Relaxed surfaces of Na3BO3 (P63/m)

Miller indices refer to the conventional cell with roughly a = 6.6 Å, c = 4.6 Å. A slab's termination, or an adsorbate's site, needn't be the most stable one. Unless it was free, the lattice is the bulk crystal's, which may come from another functional.

A (0001) slab (6 B, 18 Na and 18 O atoms), relaxed in r2SCAN:
42
Lattice="6.4088 0 0 -3.2044 5.5502 0 0 0 26.6886" pbc="T T F"
B 0 3.7 7.346
O 0.631 2.45 7.39
O -1.398 3.779 7.39
O 0.767 4.872 7.39
Na 1.943 0.502 7.45
Na 5.003 1.432 7.45
Na 2.668 3.617 7.45
O 2.369 0.732 9.786
O 4.59 1.686 9.786
B 3.204 1.85 9.782
Na 0.531 2.04 9.782
O 2.654 3.132 9.786
Na -1.703 4.07 9.782
Na 1.172 4.99 9.782
Na 2.005 0.553 12.156
Na 4.927 1.46 12.156
O 0.562 2.425 12.158
Na 2.681 3.537 12.156
B 0 3.7 12.16
O -1.386 3.851 12.158
O 0.823 4.825 12.158
O 2.381 0.725 14.53
O 4.59 1.7 14.53
B 3.204 1.85 14.529
Na 0.523 2.013 14.532
O 2.642 3.125 14.53
Na -1.723 4.091 14.532
Na 1.2 4.997 14.532
Na 2.032 0.56 16.906
Na 4.908 1.48 16.906
O 0.55 2.418 16.903
Na 2.673 3.51 16.906
B 0 3.7 16.907
O -1.385 3.865 16.903
O 0.835 4.818 16.903
Na 0.537 1.934 19.238
Na -1.798 4.119 19.238
Na 1.261 5.048 19.238
O 2.437 0.678 19.299
O 4.603 1.772 19.299
B 3.204 1.85 19.342
O 2.573 3.1 19.299
